Relaxed structures: Os(0001) on La2SiO5(100) (X1 oxyorthosilicate structure)

The metal film is strained to fit the substrate, and the learned potential PET-MAD placed it. DFT then relaxed the substrate's upper half and the film's two nearest planes, with the rest of the film rigid.

The interface (16 La, 40 O, 68 Os and 8 Si atoms), relaxed in r2SCAN+rVV10:
132
Lattice="0 7.0313 0 -14.9259 0 0 0 0 27.0327" pbc="T T F"
O -14.473 2.082 5.517
O -7.01 2.082 5.517
O -9.521 3.376 5.5
O -2.059 3.376 5.5
O -11.643 5.598 5.518
O -4.18 5.598 5.518
O -9.131 6.892 5.501
O -1.668 6.892 5.501
La -11.868 3.272 5.561
La -4.406 3.272 5.561
La -14.246 6.788 5.561
La -6.784 6.788 5.561
Si -8.054 3.193 6.141
Si -0.591 3.193 6.141
Si -10.6 6.709 6.142
Si -3.137 6.709 6.142
O -11.616 1.001 6.192
O -4.153 1.001 6.192
O -14.501 4.517 6.192
O -7.038 4.517 6.192
O -8.333 2.943 7.773
O -0.87 2.943 7.773
O -12.096 3.306 7.822
O -4.633 3.306 7.822
O -10.321 6.459 7.774
O -2.858 6.459 7.774
O -14.023 6.822 7.823
O -6.56 6.822 7.823
La -12.117 0.99 8.697
La -4.654 0.99 8.697
La -14.003 4.506 8.697
La -6.54 4.506 8.697
La -0.967 0.753 8.85
La -8.426 0.761 8.903
La -10.237 4.287 8.986
La -2.791 4.279 8.972
O -10.285 1.993 9.734
O -2.796 2.015 9.749
O -13.991 2.195 9.653
O -8.363 5.531 9.734
O -0.906 5.494 9.736
O -6.301 2.127 10.095
O -4.83 5.719 10.061
O -12.209 5.874 10.258
Si -14.204 2.06 11.285
O -0.359 0.8 11.379
O -8.161 0.867 11.372
O -3.2 4.34 11.525
O -10.514 4.404 11.483
Si -7.002 2.038 11.591
Si -4.214 5.664 11.607
O -0.245 3.308 11.709
O -7.867 3.386 11.818
Si -11.657 5.56 11.791
O -3.117 6.86 11.795
O -12.736 1.866 11.885
La -10.381 2.059 12.071
La -2.518 2.078 12.055
La -8.245 5.62 12.102
La -0.775 5.569 12.055
O -10.723 6.715 12.537
O -5.454 5.68 12.68
O -6 1.687 12.814
O -12.87 5.136 12.787
Os -6.38 1.497 14.883
Os -12.579 4.804 14.886
Os -5.511 5.991 14.86
Os -10.771 6.87 14.907
Os -13.451 0.27 15.041
Os -1.119 0.667 15.04
Os -3.734 1.068 15.05
Os -9.022 1.904 15.044
Os -11.675 2.331 15.047
Os -14.328 2.729 15.038
Os -4.598 3.551 15.044
Os -7.307 3.955 15.044
Os -9.907 4.356 15.034
Os -2.872 5.625 15.048
Os -2.004 3.153 15.056
Os -0.278 5.214 15.082
Os -8.154 6.451 15.051
Os -9.341 0.381 17.143
Os -11.957 0.797 17.134
Os -14.591 1.217 17.144
Os -4.957 2.04 17.131
Os -7.573 2.439 17.136
Os -10.222 2.873 17.143
Os -12.843 3.293 17.14
Os -5.825 4.533 17.128
Os -8.455 4.937 17.142
Os -11.102 5.356 17.125
Os -13.715 5.762 17.149
Os -6.689 7.006 17.114
Os -2.32 1.626 17.153
Os -0.551 3.693 17.183
Os -3.2 4.111 17.153
Os -1.438 6.178 17.164
Os -4.081 6.593 17.153
Os -13.424 0.247 19.321
Os -1.132 0.661 19.321
Os -3.766 1.074 19.321
Os -6.4 1.488 19.321
Os -9.034 1.901 19.321
Os -11.668 2.315 19.321
Os -14.302 2.729 19.321
Os -2.01 3.142 19.321
Os -4.644 3.556 19.321
Os -7.278 3.969 19.321
Os -9.912 4.383 19.321
Os -12.546 4.797 19.321
Os -0.254 5.21 19.321
Os -2.888 5.624 19.321
Os -5.522 6.037 19.321
Os -8.156 6.451 19.321
Os -10.79 6.865 19.321
Os -9.327 0.385 21.477
Os -11.961 0.798 21.477
Os -14.595 1.212 21.477
Os -2.303 1.626 21.477
Os -4.937 2.039 21.477
Os -7.571 2.453 21.477
Os -10.205 2.866 21.477
Os -12.839 3.28 21.477
Os -0.547 3.694 21.477
Os -3.181 4.107 21.477
Os -5.815 4.521 21.477
Os -8.449 4.934 21.477
Os -11.083 5.348 21.477
Os -13.717 5.762 21.477
Os -1.425 6.175 21.477
Os -4.059 6.589 21.477
Os -6.693 7.003 21.477

The substrate's slab alone (16 La, 40 O and 8 Si atoms), relaxed in r2SCAN+rVV10:
64
Lattice="0 7.0313 0 -14.9259 0 0 0 0 27.0327" pbc="T T F"
O -14.473 2.082 5.517
O -7.01 2.082 5.517
O -9.521 3.376 5.5
O -2.059 3.376 5.5
O -11.643 5.598 5.518
O -4.18 5.598 5.518
O -9.131 6.892 5.501
O -1.668 6.892 5.501
La -11.868 3.272 5.561
La -4.406 3.272 5.561
La -14.246 6.788 5.561
La -6.784 6.788 5.561
Si -8.054 3.193 6.141
Si -0.591 3.193 6.141
Si -10.6 6.709 6.142
Si -3.137 6.709 6.142
O -11.616 1.001 6.192
O -4.153 1.001 6.192
O -14.501 4.517 6.192
O -7.038 4.517 6.192
O -8.333 2.943 7.773
O -0.87 2.943 7.773
O -12.096 3.306 7.822
O -4.633 3.306 7.822
O -10.321 6.459 7.774
O -2.858 6.459 7.774
O -14.023 6.822 7.823
O -6.56 6.822 7.823
La -12.117 0.99 8.697
La -4.654 0.99 8.697
La -14.003 4.506 8.697
La -6.54 4.506 8.697
La -8.4 0.771 8.993
La -0.937 0.771 8.993
La -10.256 4.287 8.993
La -2.793 4.287 8.993
O -10.302 1.939 9.839
O -2.839 1.939 9.839
O -8.354 5.455 9.84
O -0.891 5.455 9.84
O -14.054 2.285 9.889
O -6.591 2.285 9.889
O -12.064 5.801 9.888
O -4.602 5.801 9.888
O -7.891 0.739 11.488
O -0.429 0.739 11.488
Si -14.332 2.057 11.528
Si -6.869 2.057 11.528
O -10.765 4.254 11.488
O -3.302 4.254 11.488
Si -11.788 5.573 11.527
Si -4.325 5.573 11.527
La -10.529 1.978 12.107
La -3.066 1.978 12.107
O -7.908 3.179 12.134
O -0.445 3.179 12.134
La -8.128 5.493 12.108
La -0.665 5.493 12.108
O -10.749 6.694 12.134
O -3.286 6.694 12.134
O -12.87 1.883 12.179
O -5.407 1.883 12.179
O -13.25 5.398 12.178
O -5.787 5.398 12.178

The strained film alone (68 Os atoms), relaxed in r2SCAN+rVV10:
68
Lattice="0 7.0313 0 -14.9259 0 0 0 0 27.0327" pbc="T T F"
Os -10.543 0.117 14.352
Os -13.177 0.531 14.352
Os -0.885 0.944 14.352
Os -3.519 1.358 14.352
Os -6.153 1.772 14.352
Os -8.787 2.185 14.352
Os -11.421 2.599 14.352
Os -14.055 3.012 14.352
Os -1.763 3.426 14.352
Os -4.397 3.84 14.352
Os -7.031 4.253 14.352
Os -9.665 4.667 14.352
Os -12.299 5.081 14.352
Os -0.007 5.494 14.352
Os -2.641 5.908 14.352
Os -5.275 6.321 14.352
Os -7.909 6.735 14.352
Os -6.454 0.259 16.474
Os -9.088 0.672 16.474
Os -11.722 1.086 16.474
Os -14.356 1.499 16.474
Os -2.064 1.913 16.474
Os -4.698 2.327 16.474
Os -7.332 2.74 16.474
Os -9.966 3.154 16.474
Os -12.6 3.567 16.474
Os -0.308 3.981 16.474
Os -2.942 4.395 16.474
Os -5.576 4.808 16.474
Os -8.21 5.222 16.474
Os -10.844 5.636 16.474
Os -13.478 6.049 16.474
Os -1.186 6.463 16.474
Os -3.82 6.876 16.474
Os -10.543 0.118 18.651
Os -13.177 0.532 18.651
Os -0.885 0.945 18.651
Os -3.519 1.359 18.651
Os -6.153 1.773 18.651
Os -8.787 2.186 18.651
Os -11.421 2.6 18.651
Os -14.055 3.013 18.651
Os -1.763 3.427 18.651
Os -4.397 3.841 18.651
Os -7.031 4.254 18.651
Os -9.665 4.668 18.651
Os -12.299 5.081 18.651
Os -0.007 5.495 18.651
Os -2.641 5.909 18.651
Os -5.275 6.322 18.651
Os -7.909 6.736 18.651
Os -6.445 0.256 20.806
Os -9.079 0.67 20.806
Os -11.713 1.083 20.806
Os -14.347 1.497 20.806
Os -2.055 1.91 20.806
Os -4.689 2.324 20.806
Os -7.323 2.738 20.806
Os -9.957 3.151 20.806
Os -12.591 3.565 20.806
Os -0.299 3.979 20.806
Os -2.933 4.392 20.806
Os -5.567 4.806 20.806
Os -8.201 5.219 20.806
Os -10.835 5.633 20.806
Os -13.469 6.047 20.806
Os -1.177 6.46 20.806
Os -3.811 6.874 20.806
